Relaxed surfaces of Ni4GeO6 (P-3m1)

Miller indices refer to the conventional cell with roughly a = 5.8 Å, c = 14.3 Å. A slab's termination, or an adsorbate's site, needn't be the most stable one. Unless it was free, the lattice is the bulk crystal's, which may come from another functional.

A (01-12) slab (12 Ge, 48 Ni and 72 O atoms, net moment 22 μB), relaxed in r2SCAN+U with the first 44 atoms held:
132
Lattice="5.8856 0 0 0 17.5966 0 0 0 25.4885" pbc="T T F"
Ni 0 14.698 11.145
Ni 0 0 11.202
O 1.477 1.469 11.204
O 4.408 1.469 11.204
O 1.339 4.509 11.218
O 4.547 4.509 11.218
Ni 2.943 5.847 11.221
Ge 0 5.852 11.211
O 1.341 7.19 11.21
O 4.545 7.19 11.21
Ni 0 8.798 11.202
O 1.341 10.406 11.194
O 4.545 10.406 11.194
Ge 0 11.744 11.192
Ni 2.943 11.75 11.182
O 1.339 13.088 11.186
O 4.547 13.088 11.186
O 1.477 16.128 11.199
O 4.408 16.128 11.199
Ni 0 2.899 11.259
Ge 2.943 1.508 12.214
O 0 5.852 13.108
O 0 11.751 13.087
O 2.943 0.056 13.246
O 0 14.717 13.249
O 0 0.013 13.285
O 0 2.897 13.312
O 2.943 2.939 13.273
Ni 1.448 4.352 13.303
Ni 4.437 4.352 13.303
O 2.943 5.833 13.309
Ni 1.476 7.319 13.293
Ni 4.41 7.319 13.293
O 0 8.799 13.286
Ni 1.471 10.275 13.279
Ni 4.414 10.275 13.279
O 2.943 11.751 13.272
Ni 1.467 13.231 13.265
Ni 4.418 13.231 13.265
Ni 1.495 16.198 13.255
Ni 4.391 16.198 13.255
O 2.943 14.697 13.45
O 2.943 8.798 13.471
Ge 0 1.445 14.344
O 1.638 4.212 7.044
O 4.247 4.212 7.044
Ni 2.943 5.839 7.041
O 1.632 7.511 7.016
O 4.254 7.511 7.016
Ni 0 8.81 7.033
O 1.662 10.135 7.029
O 4.223 10.135 7.029
O 1.637 1.601 7.053
O 4.249 1.601 7.053
Ni 0 2.895 7.065
Ni 2.943 11.703 7.065
O 1.799 13.21 7.098
O 4.086 13.21 7.098
O 1.54 16.087 7.087
O 4.345 16.087 7.087
Ni 2.943 17.574 7.138
Ge 2.943 2.904 7.209
Ge 2.943 8.795 7.19
Ni 2.943 14.69 7.166
Ge 0 16.102 7.997
O 2.943 8.791 9.036
Ni 1.478 1.381 9.148
Ni 4.407 1.381 9.148
O 0 2.883 9.141
O 2.943 2.904 9.059
Ni 1.464 4.366 9.138
Ni 4.422 4.366 9.138
O 2.943 5.853 9.112
Ni 1.467 7.314 9.123
Ni 4.418 7.314 9.123
O 0 8.795 9.097
Ni 1.466 10.278 9.128
Ni 4.419 10.278 9.128
O 2.943 11.717 9.14
Ni 1.461 13.24 9.081
Ni 4.425 13.24 9.081
O 0 14.659 9.066
O 0 17.553 9.08
O 2.943 14.655 9.199
O 2.943 17.561 9.173
O 0 5.848 9.309
O 0 11.737 9.287
Ge 2.943 16.107 10.202
Ni 2.943 0.054 15.302
O 1.462 1.474 15.347
O 4.424 1.474 15.347
O 1.605 13.359 15.349
O 4.281 13.359 15.349
Ni 0 14.706 15.341
O 1.604 16.037 15.341
O 4.282 16.037 15.341
Ni 2.943 2.942 15.359
O 1.47 4.412 15.36
O 4.416 4.412 15.36
Ni 2.943 5.836 15.417
O 1.611 7.469 15.365
O 4.275 7.469 15.365
Ni 0 8.809 15.366
Ge 2.943 8.814 15.382
O 1.602 10.146 15.366
O 4.283 10.146 15.366
Ni 2.943 11.762 15.356
Ge 2.943 14.702 15.37
Ge 0 4.418 16.394
O 2.943 8.806 17.307
O 2.943 14.704 17.284
O 2.943 0.063 17.365
Ni 1.4 1.498 17.371
Ni 4.486 1.498 17.371
O 2.943 2.918 17.411
O 0 2.984 17.433
O 0 5.882 17.403
Ni 1.423 7.284 17.372
Ni 4.462 7.284 17.372
O 0 8.791 17.422
Ni 1.415 10.358 17.399
Ni 4.471 10.358 17.399
O 2.943 11.761 17.41
Ni 1.412 13.187 17.387
Ni 4.473 13.187 17.387
O 0 14.71 17.395
Ni 1.418 16.258 17.376
Ni 4.468 16.258 17.376
O 2.943 5.888 17.479
O 0 0.06 17.688
O 0 11.759 17.7
Ge 2.943 4.362 18.521

A (01-13) slab (12 Ge, 48 Ni and 72 O atoms, net moment 24 μB), relaxed in r2SCAN+U with the first 49 atoms held:
132
Lattice="5.8856 0 0 -2.9428 20.9652 0 0 0 24.1915" pbc="T T F"
O -1.341 10.198 10.151
O 1.341 10.198 10.151
O 0 20.505 10.227
O 2.943 20.539 10.181
Ni 0 8.624 10.477
O 2.943 17.708 10.727
O 1.341 7.049 10.803
O 4.545 7.049 10.803
O 0 17.674 10.773
Ni -1.495 16.283 11.023
Ni 1.495 16.283 11.023
Ge 0 5.738 11.07
Ni 2.943 5.734 11.081
O 1.339 4.422 11.343
O 4.547 4.422 11.343
O 0 14.83 11.311
O 2.943 14.851 11.512
Ge 0 19.286 11.527
Ni -1.467 13.377 11.622
Ni 1.467 13.377 11.622
Ni 0 2.852 11.702
O 0 11.892 11.739
O 1.477 1.44 11.932
O 4.408 1.44 11.932
O 2.943 11.928 11.921
Ni 0 0 12.221
Ni -1.471 10.483 12.221
Ni 1.471 10.483 12.221
O 0 9.037 12.52
O -1.465 19.525 12.509
O 1.465 19.525 12.509
O 2.943 9.073 12.702
Ni 2.943 18.113 12.739
Ni 1.476 7.588 12.82
Ni 4.41 7.588 12.82
Ge 2.943 1.679 12.914
O 0 6.114 12.929
O 2.943 6.135 13.131
O -1.604 16.543 13.098
O 1.604 16.543 13.098
Ni 1.448 4.682 13.418
Ni 4.437 4.682 13.418
Ni 0 15.231 13.36
Ge 2.943 15.227 13.371
O -1.602 13.916 13.638
O 1.602 13.916 13.638
O 0 3.258 13.714
O 2.943 3.292 13.668
Ni 2.943 12.341 13.964
Ni 2.943 4.677 7.141
O 1.616 3.239 7.292
O 4.27 3.239 7.292
O 0 13.699 7.309
O 2.943 13.885 7.296
Ni 0 1.949 7.614
Ni -1.457 12.507 7.559
Ni 1.457 12.507 7.559
Ge 2.943 1.991 7.75
O 1.63 0.72 7.851
O 4.256 0.72 7.851
O 2.943 11.058 7.85
O 0 11.009 8.008
O 2.943 8.128 8.139
Ni 1.527 9.609 8.193
Ni 4.359 9.609 8.193
Ni 0 20.118 8.247
Ge 2.943 15.195 8.364
O -1.457 18.726 8.44
O 1.457 18.726 8.44
O 0 8.209 8.463
Ni 1.504 6.895 8.77
Ni 4.382 6.895 8.77
Ni 0 17.419 8.797
O 2.943 5.388 8.95
O -1.453 15.837 8.96
O 1.453 15.837 8.96
O 0 5.389 9.181
Ni 0 14.343 9.166
Ni 1.445 3.876 9.343
Ni 4.441 3.876 9.343
Ge 2.943 18.917 9.395
O 2.943 2.447 9.532
O 0 2.431 9.618
O -1.354 12.803 9.614
O 1.354 12.803 9.614
Ge 0 11.5 9.883
Ni 2.943 11.495 9.884
Ni 1.487 0.937 9.968
Ni 4.399 0.937 9.968
O 0 0.425 14.245
O 2.943 0.461 14.184
O 1.596 10.778 14.255
O 4.29 10.778 14.255
Ni -1.452 19.975 14.522
Ni 1.452 19.975 14.522
Ni 0 9.49 14.574
Ge 2.943 9.492 14.571
O 1.59 8.162 14.802
O 4.296 8.162 14.802
O 2.943 18.541 14.767
O 0 18.529 14.9
Ge 0 2.014 15.066
Ni -1.464 17.051 15.2
Ni 1.464 17.051 15.2
Ni 2.943 6.64 15.298
O 0 15.572 15.342
O 2.943 15.555 15.251
O 1.486 5.144 15.455
O 4.4 5.144 15.455
Ni 2.943 3.532 15.658
Ni -1.416 14.156 15.685
Ni 1.416 14.156 15.685
O 1.485 2.251 15.993
O 4.4 2.251 15.993
O 2.943 12.767 15.957
Ge 0 5.771 16.092
Ni 2.943 0.807 16.208
Ni -1.412 11.423 16.235
Ni 1.412 11.423 16.235
O 0 12.821 16.259
O 2.943 9.965 16.409
O 0 9.905 16.574
O -1.291 20.262 16.565
O 1.291 20.262 16.565
Ge 0 18.871 16.738
Ni 2.943 19.044 16.824
Ni 1.482 8.489 16.88
Ni 4.403 8.489 16.88
O 0 7.089 17.144
O 2.943 7.293 17.13
O -1.424 17.804 17.097
O 1.424 17.804 17.097

A (01-11) slab (12 Ge, 48 Ni and 72 O atoms, net moment 24 μB), relaxed in r2SCAN+U with the first 63 atoms held:
132
Lattice="5.8856 0 0 -2.9428 15.2217 0 0 0 29.1683" pbc="T T F"
Ni 1.448 3.613 11.383
Ni 4.437 3.613 11.383
Ge 0 11.301 11.37
Ni 2.943 11.309 11.362
Ge 0 0.532 11.59
O 0 5.11 11.604
O -1.339 12.595 11.73
O 1.339 12.595 11.73
O 2.943 5.036 11.793
Ni 0 14.155 12.13
Ni 1.476 6.47 12.182
Ni 4.41 6.47 12.182
O 1.465 0.294 12.573
O 4.42 0.294 12.573
O 0 7.896 12.58
O 2.943 7.844 12.758
Ni 2.943 1.707 12.976
Ni -1.471 9.318 12.976
Ni 1.471 9.318 12.976
O 0 10.791 13.194
O 1.465 3.119 13.379
O 4.42 3.119 13.379
O 2.943 10.739 13.372
Ni 2.943 4.48 13.822
Ni -1.467 12.165 13.77
Ni 1.467 12.165 13.77
O 1.604 6.04 14.222
O 4.282 6.04 14.222
O 0 13.599 14.159
O 2.943 13.526 14.348
Ge 0 2.881 14.362
Ni 0 7.326 14.59
Ge 2.943 7.334 14.582
Ni -1.495 15.022 14.569
Ni 1.495 15.022 14.569
O -1.602 8.622 14.946
O 1.602 8.622 14.946
O 0 1.202 14.958
O 2.943 1.151 14.984
Ni 2.943 10.171 15.377
O 2.943 3.918 15.796
O 0 3.969 15.771
O -1.602 11.72 15.809
O 1.602 11.72 15.809
Ni 1.495 5.32 16.186
Ni 4.391 5.32 16.186
Ni 0 13.016 16.164
Ge 2.943 13.008 16.172
Ge 2.943 2.239 16.393
O 2.943 6.816 16.407
O -1.604 14.302 16.533
O 1.604 14.302 16.533
O 0 6.743 16.596
Ni 0 0.641 16.933
Ni -1.467 8.177 16.985
Ni 1.467 8.177 16.985
O 1.477 2.001 17.376
O 4.408 2.001 17.376
O 2.943 9.603 17.382
O 0 9.551 17.561
Ni 0 3.414 17.779
Ni -1.471 11.024 17.779
Ni 1.471 11.024 17.779
O 0 3.721 7.03
Ni 1.4 4.902 7.435
Ni 4.486 4.902 7.435
O 2.943 6.161 7.772
O 0 6.323 7.958
Ni 1.53 7.713 8.264
Ni 4.355 7.713 8.264
O 2.943 9.126 8.308
Ni 0 0.276 8.485
O 1.523 1.41 8.522
O 4.362 1.41 8.522
O 0 9.061 8.608
Ni 0 2.833 8.847
Ni -1.523 10.393 8.99
Ni 1.523 10.393 8.99
O 1.339 4.39 9.405
O 4.546 4.39 9.405
O 2.943 11.88 9.364
Ge 2.943 1.166 9.52
O 0 11.825 9.489
Ni 2.943 5.638 9.801
Ge 0 5.666 9.808
Ni -1.486 13.261 9.815
Ni 1.486 13.261 9.815
O 0 14.644 10.052
O 1.347 6.946 10.152
O 4.539 6.946 10.152
O 2.943 14.596 10.214
Ni 0 8.481 10.597
O 0 2.19 10.922
O 2.943 2.251 10.949
O -1.343 10.028 10.989
O 1.343 10.028 10.989
O 2.943 12.492 17.981
O 1.476 4.839 18.154
O 4.41 4.839 18.154
O 0 12.456 18.158
Ni 0 6.182 18.606
Ni -1.478 13.868 18.587
Ni 1.478 13.868 18.587
O 0 0.06 18.946
O 2.943 0.033 19.037
O -1.381 7.797 19.01
O 1.381 7.797 19.01
Ge 2.943 4.604 19.159
Ni 1.492 1.508 19.371
Ni 4.393 1.508 19.371
Ni 2.943 9.199 19.377
Ge 0 9.09 19.52
O 0 2.812 19.703
O 2.943 2.924 19.717
O -1.328 10.374 19.735
O 1.328 10.374 19.735
Ni 0 11.927 20.194
O 2.943 5.769 20.483
O 0 5.516 20.582
O -1.305 13.474 20.629
O 1.305 13.474 20.629
Ni 1.401 6.888 20.807
Ni 4.485 6.888 20.807
Ge 0 14.785 20.838
Ni 2.943 14.743 20.974
Ge 0 3.785 21.233
O 0 8.2 21.169
O 1.631 0.761 21.311
O 4.255 0.761 21.311
Ni 2.943 2.479 21.713
O 1.453 3.574 22.124
O 4.432 3.574 22.124

A (01-12) slab (12 Ge, 48 Ni and 72 O atoms, net moment 24 μB), relaxed in r2SCAN+U with the first 44 atoms held:
132
Lattice="5.8856 0 0 0 17.5966 0 0 0 25.5713" pbc="T T F"
O 0 11.751 11.145
O 0 5.852 11.166
O 0 0.013 11.343
O 2.943 0.056 11.304
O 2.943 2.939 11.331
O 0 8.799 11.344
Ni 1.471 10.275 11.337
Ni 4.414 10.275 11.337
O 2.943 11.751 11.33
Ni 1.467 13.231 11.324
Ni 4.418 13.231 11.324
O 0 14.717 11.307
Ni 1.495 16.198 11.313
Ni 4.391 16.198 11.313
O 0 2.897 11.37
Ni 1.448 4.352 11.361
Ni 4.437 4.352 11.361
O 2.943 5.833 11.367
Ni 1.476 7.319 11.351
Ni 4.41 7.319 11.351
O 2.943 8.798 11.529
O 2.943 14.697 11.508
Ge 0 1.445 12.402
Ni 2.943 0.054 13.357
O 1.465 1.484 13.412
O 4.42 1.484 13.412
Ni 2.943 2.953 13.414
O 1.465 4.422 13.417
O 4.42 4.422 13.417
O 1.604 7.461 13.43
O 4.282 7.461 13.43
Ni 0 8.799 13.434
Ge 2.943 8.805 13.424
O 1.602 10.143 13.422
O 4.283 10.143 13.422
Ni 2.943 11.751 13.414
O 1.602 13.359 13.406
O 4.283 13.359 13.406
Ni 0 14.703 13.395
Ge 2.943 14.697 13.405
O 1.604 16.041 13.398
O 4.282 16.041 13.398
Ni 2.943 5.851 13.471
Ge 0 4.461 14.427
O 2.943 2.905 6.936
O 2.943 8.79 6.919
Ni 1.581 1.462 7.237
Ni 4.305 1.462 7.237
Ni 1.519 4.321 7.242
Ni 4.367 4.321 7.242
O 2.943 5.848 7.218
Ni 1.529 7.363 7.231
Ni 4.356 7.363 7.231
O 0 8.781 7.204
Ni 1.527 10.173 7.225
Ni 4.359 10.173 7.225
O 2.943 11.782 7.199
O 0 14.384 7.21
O 2.943 14.589 7.245
O 2.943 17.582 7.182
O 0 0.43 7.347
O 0 2.982 7.253
O 0 5.864 7.333
O 0 11.707 7.313
Ni 1.498 13.236 7.252
Ni 4.388 13.236 7.252
Ge 2.943 16.128 8.184
Ni 0 0.025 9.231
Ge 0 11.726 9.246
Ni 0 14.71 9.157
O 1.473 16.14 9.226
O 4.413 16.14 9.226
O 1.492 1.504 9.277
O 4.393 1.504 9.277
Ni 0 2.909 9.313
O 1.342 4.525 9.276
O 4.544 4.525 9.276
Ge 0 5.854 9.253
Ni 2.943 5.85 9.28
O 1.339 7.195 9.269
O 4.546 7.195 9.269
Ni 0 8.785 9.264
O 1.339 10.386 9.252
O 4.546 10.386 9.252
Ni 2.943 11.725 9.258
O 1.344 13.047 9.265
O 4.542 13.047 9.265
Ge 2.943 1.512 10.286
O 2.943 8.816 15.33
O 2.943 14.704 15.305
O 0 3.003 15.446
O 2.943 0.066 15.471
Ni 1.459 1.567 15.464
Ni 4.426 1.567 15.464
O 2.943 2.965 15.505
O 0 5.912 15.451
O 2.943 5.852 15.541
Ni 1.498 7.298 15.525
Ni 4.388 7.298 15.525
O 0 8.808 15.518
Ni 1.476 10.282 15.499
Ni 4.41 10.282 15.499
O 2.943 11.761 15.511
Ni 1.474 13.248 15.488
Ni 4.412 13.248 15.488
O 0 14.705 15.494
Ni 1.48 16.187 15.477
Ni 4.406 16.187 15.477
O 0 0.05 15.555
O 0 11.761 15.588
Ge 2.943 4.39 16.612
Ge 0 0.053 17.406
Ge 0 11.798 17.435
Ni 2.943 0.06 17.549
Ni 0 2.969 17.483
Ni 0 5.809 17.461
O 1.308 1.349 17.561
O 4.577 1.349 17.561
O 1.443 4.41 17.555
O 4.442 4.41 17.555
O 1.431 7.397 17.577
O 4.454 7.397 17.577
Ni 0 8.9 17.571
O 1.313 10.488 17.611
O 4.572 10.488 17.611
Ni 2.943 11.815 17.583
O 1.307 13.093 17.591
O 4.579 13.093 17.591
Ni 0 14.735 17.573
O 1.306 16.344 17.571
O 4.58 16.344 17.571
Ge 2.943 7.709 18.58

A (01-13) slab (12 Ge, 48 Ni and 72 O atoms, net moment 23.8 μB), relaxed in r2SCAN+U with the first 53 atoms held:
132
Lattice="5.8856 0 0 -2.9428 20.9652 0 0 0 25.4166" pbc="T T F"
Ni 0 2.017 10.831
Ge 2.943 2.02 10.821
Ni -1.448 12.566 10.773
Ni 1.448 12.566 10.773
O 1.604 0.705 11.093
O 4.282 0.705 11.093
O 2.943 11.113 11.061
O 0 11.134 11.262
Ge 2.943 15.569 11.278
Ni 1.476 9.66 11.372
Ni 4.41 9.66 11.372
O 2.943 8.174 11.49
Ni 0 20.1 11.453
O 0 8.21 11.672
O -1.477 18.688 11.682
O 1.477 18.688 11.682
Ni 1.471 6.765 11.971
Ni 4.414 6.765 11.971
Ni 0 17.248 11.971
O 2.943 5.32 12.27
O -1.477 15.807 12.26
O 1.477 15.807 12.26
O 0 5.356 12.452
Ni 0 14.395 12.489
Ni 1.467 3.87 12.57
Ni 4.418 3.87 12.57
O 2.943 2.396 12.68
Ge 2.943 18.927 12.664
O -1.339 12.825 12.849
O 1.339 12.825 12.849
O 0 2.417 12.881
Ge 0 11.51 13.121
Ni 2.943 11.513 13.111
Ni 1.495 0.964 13.169
Ni 4.391 0.964 13.169
O -1.341 10.198 13.388
O 1.341 10.198 13.388
O 2.943 20.539 13.419
O 0 20.505 13.465
Ni 0 8.624 13.714
O 1.341 7.049 14.041
O 4.545 7.049 14.041
O 0 17.674 14.01
O 2.943 17.708 13.964
Ge 0 5.738 14.308
Ni 2.943 5.734 14.318
Ni -1.495 16.283 14.26
Ni 1.495 16.283 14.26
O 0 14.83 14.548
O 1.339 4.422 14.58
O 4.547 4.422 14.58
O 2.943 14.851 14.749
Ge 0 19.286 14.765
O 2.943 9.912 7.061
O 0 10.113 7.072
Ni 1.477 8.742 7.321
Ni 4.408 8.742 7.321
O 0 7.286 7.63
O 2.943 7.236 7.789
O 0 4.361 7.957
Ni 1.411 5.797 7.973
Ni 4.474 5.797 7.973
Ge 0 11.449 8.129
O 2.943 4.421 8.244
O -1.399 15.037 8.191
O 1.399 15.037 8.191
Ni 1.415 3.046 8.529
Ni 4.47 3.046 8.529
Ni 2.943 14.077 8.533
O 0 1.573 8.845
O -1.479 12.061 8.754
O 1.479 12.061 8.754
Ni 2.943 10.636 8.879
O 2.943 1.63 8.956
Ni 1.415 0.043 9.149
Ni 4.471 0.043 9.149
O 2.943 19.601 9.138
Ge 0 15.227 9.161
O 1.588 9.047 9.388
O 4.298 9.047 9.388
O 0 19.681 9.445
Ni 0 7.737 9.621
Ge 2.943 7.748 9.621
Ni -1.539 18.211 9.694
Ni 1.539 18.211 9.694
O 1.601 6.437 9.949
O 4.284 6.437 9.949
O 0 16.888 9.934
O 2.943 16.836 10.071
Ni 2.943 4.881 10.222
O 0 13.973 10.525
O 1.602 3.331 10.594
O 4.284 3.331 10.594
O 2.943 13.941 10.55
Ni -1.463 13.405 14.858
Ni 1.463 13.405 14.858
Ni 0 2.855 14.994
O 0 11.898 14.991
O 1.447 1.388 15.223
O 4.439 1.388 15.223
O 2.943 11.943 15.185
Ni -1.468 10.534 15.427
Ni 1.468 10.534 15.427
Ni 2.943 20.739 15.391
O -1.478 19.478 15.741
O 1.478 19.478 15.741
Ge 2.943 1.985 15.829
O 0 9.062 15.785
O 2.943 9.063 15.859
Ni 1.451 7.627 16.033
Ni 4.434 7.627 16.033
Ni 2.943 18.053 15.96
O 0 6.165 16.191
O -1.63 16.515 16.4
O 1.63 16.515 16.4
O 2.943 6.086 16.495
Ge 2.943 15.225 16.531
Ni 1.43 4.631 16.636
Ni 4.455 4.631 16.636
Ni 0 15.252 16.604
O 2.943 3.298 16.904
O 0 3.442 16.885
O -1.632 13.967 16.92
O 1.632 13.967 16.92
Ni 2.943 12.431 17.197
O 1.625 10.816 17.536
O 4.26 10.816 17.536
Ge 2.943 9.558 17.634
Ni 0 9.584 17.782
O 1.626 8.293 18.103
O 4.259 8.293 18.103
Ni 2.943 6.885 18.244

A (01-11) slab (12 Ge, 48 Ni and 72 O atoms, net moment 24 μB), relaxed in r2SCAN+U with the first 53 atoms held:
132
Lattice="5.8856 0 0 -2.9428 15.2217 0 0 0 28.2099" pbc="T T F"
Ni 1.476 6.47 11.217
Ni 4.41 6.47 11.217
O 1.465 0.294 11.607
O 4.42 0.294 11.607
O 0 7.896 11.614
O 2.943 7.844 11.793
Ni 2.943 1.707 12.011
Ni -1.471 9.318 12.011
Ni 1.471 9.318 12.011
O 0 10.791 12.229
O 1.465 3.119 12.414
O 4.42 3.119 12.414
O 2.943 10.739 12.407
Ni -1.467 12.165 12.804
Ni 1.467 12.165 12.804
Ni 2.943 4.48 12.857
O 0 13.599 13.194
O 1.604 6.04 13.257
O 4.282 6.04 13.257
Ge 0 2.881 13.396
O 2.943 13.526 13.382
Ni 0 7.326 13.625
Ge 2.943 7.334 13.617
Ni -1.495 15.022 13.604
Ni 1.495 15.022 13.604
O 0 1.202 13.993
O 2.943 1.151 14.019
O -1.602 8.622 13.981
O 1.602 8.622 13.981
Ni 2.943 10.171 14.412
O 2.943 3.918 14.831
O 0 3.969 14.806
O -1.602 11.72 14.843
O 1.602 11.72 14.843
Ni 1.495 5.32 15.22
Ni 4.391 5.32 15.22
Ni 0 13.016 15.199
Ge 2.943 13.008 15.207
Ge 2.943 2.239 15.428
O 2.943 6.816 15.442
O 0 6.743 15.63
O -1.604 14.302 15.567
O 1.604 14.302 15.567
Ni 0 0.641 15.967
Ni -1.467 8.177 16.02
Ni 1.467 8.177 16.02
O 1.477 2.001 16.41
O 4.408 2.001 16.41
O 2.943 9.603 16.417
O 0 9.551 16.596
Ni 0 3.414 16.813
Ni -1.471 11.024 16.813
Ni 1.471 11.024 16.813
O 0 6.503 7.015
O 2.943 9.089 7.341
Ni -1.438 7.79 7.361
Ni 1.438 7.79 7.361
Ni 0 0.259 7.563
O 1.494 1.447 7.582
O 4.392 1.447 7.582
O 0 9.16 7.693
Ni -1.534 10.431 8.048
Ni 1.534 10.431 8.048
Ni 0 2.828 8.066
O 2.943 11.895 8.417
O 1.326 4.336 8.452
O 4.56 4.336 8.452
O 0 11.844 8.531
Ge 2.943 1.211 8.552
Ge 0 5.629 8.672
Ni 2.943 5.499 8.848
Ni -1.485 13.294 8.86
Ni 1.485 13.294 8.86
O 0 14.678 9.076
O 1.393 6.912 9.165
O 4.492 6.912 9.165
O 2.943 14.615 9.299
Ni 0 8.452 9.652
O 0 2.206 10.01
O 2.943 2.257 10.001
O -1.344 10.027 10.034
O 1.344 10.027 10.034
Ni 1.431 3.641 10.414
Ni 4.454 3.641 10.414
Ge 0 11.299 10.411
Ni 2.943 11.311 10.425
O 0 5.161 10.599
Ge 0 0.566 10.675
O 2.943 5.045 10.819
O -1.328 12.598 10.753
O 1.328 12.598 10.753
Ni 0 14.163 11.164
O 2.943 12.476 17.021
O 1.474 4.829 17.187
O 4.412 4.829 17.187
O 0 12.432 17.203
Ni -1.47 13.864 17.639
Ni 1.47 13.864 17.639
Ni 0 6.154 17.678
O 0 0.068 17.984
O -1.334 7.741 18.04
O 1.334 7.741 18.04
O 2.943 0.039 18.079
Ge 2.943 4.59 18.184
Ni 1.486 1.523 18.41
Ni 4.399 1.523 18.41
Ge 0 9.033 18.409
Ni 2.943 9.027 18.43
O 0 2.856 18.75
O 2.943 2.914 18.754
O -1.344 10.296 18.799
O 1.344 10.296 18.799
O 2.943 5.729 19.507
Ni 0 11.932 19.454
O 0 5.625 19.691
O -1.32 13.516 19.684
O 1.32 13.516 19.684
Ni 1.502 6.952 19.931
Ni 4.383 6.952 19.931
Ge 0 14.815 19.887
Ni 2.943 14.786 20.023
Ge 0 3.861 20.264
O 0 8.359 20.251
O 1.634 0.801 20.354
O 4.251 0.801 20.354
O 2.943 8.502 20.432
Ni 2.943 2.518 20.75
Ni -1.401 9.771 20.779
Ni 1.401 9.771 20.779
O 1.453 3.612 21.157
O 4.433 3.612 21.157
O 0 10.945 21.201

A (01-11) slab (12 Ge, 48 Ni and 72 O atoms, net moment 24 μB), relaxed in r2SCAN+U with the first 53 atoms held:
132
Lattice="5.8856 0 0 -2.9428 15.2217 0 0 0 28.2099" pbc="T T F"
Ni 1.476 6.47 11.217
Ni 4.41 6.47 11.217
O 1.465 0.294 11.607
O 4.42 0.294 11.607
O 0 7.896 11.614
O 2.943 7.844 11.793
Ni 2.943 1.707 12.011
Ni -1.471 9.318 12.011
Ni 1.471 9.318 12.011
O 0 10.791 12.229
O 1.465 3.119 12.414
O 4.42 3.119 12.414
O 2.943 10.739 12.407
Ni -1.467 12.165 12.804
Ni 1.467 12.165 12.804
Ni 2.943 4.48 12.857
O 0 13.599 13.194
O 1.604 6.04 13.257
O 4.282 6.04 13.257
Ge 0 2.881 13.396
O 2.943 13.526 13.382
Ni 0 7.326 13.625
Ge 2.943 7.334 13.617
Ni -1.495 15.022 13.604
Ni 1.495 15.022 13.604
O 0 1.202 13.993
O 2.943 1.151 14.019
O -1.602 8.622 13.981
O 1.602 8.622 13.981
Ni 2.943 10.171 14.412
O 2.943 3.918 14.831
O 0 3.969 14.806
O -1.602 11.72 14.843
O 1.602 11.72 14.843
Ni 1.495 5.32 15.22
Ni 4.391 5.32 15.22
Ni 0 13.016 15.199
Ge 2.943 13.008 15.207
Ge 2.943 2.239 15.428
O 2.943 6.816 15.442
O 0 6.743 15.63
O -1.604 14.302 15.567
O 1.604 14.302 15.567
Ni 0 0.641 15.967
Ni -1.467 8.177 16.02
Ni 1.467 8.177 16.02
O 1.477 2.001 16.41
O 4.408 2.001 16.41
O 2.943 9.603 16.417
O 0 9.551 16.596
Ni 0 3.414 16.813
Ni -1.471 11.024 16.813
Ni 1.471 11.024 16.813
O 0 6.502 7.016
O 2.942 9.083 7.341
Ni -1.44 7.787 7.361
Ni 1.436 7.789 7.361
Ni 0.108 0.213 7.577
O 4.457 1.423 7.589
O 1.525 1.466 7.592
O -0.006 9.156 7.694
Ni -1.538 10.433 8.048
Ni 1.528 10.425 8.05
Ni 0.027 2.83 8.066
O 2.928 11.881 8.426
Ge 2.99 1.208 8.548
O 1.334 4.341 8.452
O 4.568 4.333 8.451
O 0.002 11.838 8.526
Ge 0.003 5.63 8.672
Ni 2.949 5.5 8.848
Ni -1.502 13.32 8.807
Ni 1.474 13.265 8.868
O 0.012 14.678 9.068
O 1.394 6.912 9.166
O 4.493 6.909 9.167
O 2.922 14.618 9.306
Ni -0.001 8.454 9.652
O 0.011 2.209 10.012
O 2.961 2.256 9.995
O -1.348 10.023 10.034
O 1.338 10.027 10.038
Ni 1.44 3.641 10.413
Ni 4.461 3.642 10.413
Ge -0.01 11.302 10.408
Ni 2.943 11.313 10.425
O 0.004 5.16 10.6
Ge -0.001 0.57 10.68
O 2.945 5.043 10.821
O -1.329 12.597 10.751
O 1.325 12.601 10.755
Ni -0.006 14.16 11.156
O 2.943 12.477 17.023
O 1.473 4.83 17.189
O 4.412 4.83 17.189
O 0 12.432 17.207
Ni -1.471 13.863 17.637
Ni 1.471 13.863 17.637
Ni 0 6.155 17.677
O 0 0.069 17.986
O -1.334 7.74 18.042
O 1.334 7.74 18.042
O 2.943 0.04 18.079
Ge 2.943 4.591 18.182
Ni 1.487 1.522 18.408
Ni 4.399 1.522 18.408
Ge 0 9.033 18.408
Ni 2.943 9.028 18.43
O 0 2.855 18.752
O 2.943 2.915 18.755
O -1.344 10.296 18.8
O 1.344 10.296 18.8
O 2.943 5.727 19.509
Ni 0 11.929 19.453
O 0 5.623 19.696
O -1.321 13.517 19.685
O 1.321 13.517 19.685
Ni 1.503 6.952 19.932
Ni 4.383 6.952 19.932
Ge 0 14.814 19.885
Ni 2.943 14.785 20.022
Ge 0 3.86 20.263
O 0 8.359 20.252
O 1.635 0.802 20.354
O 4.25 0.802 20.354
O 2.943 8.503 20.433
Ni 2.943 2.518 20.748
Ni -1.401 9.772 20.779
Ni 1.401 9.772 20.779
O 1.451 3.603 21.161
O 4.435 3.603 21.161
O 0 10.947 21.201
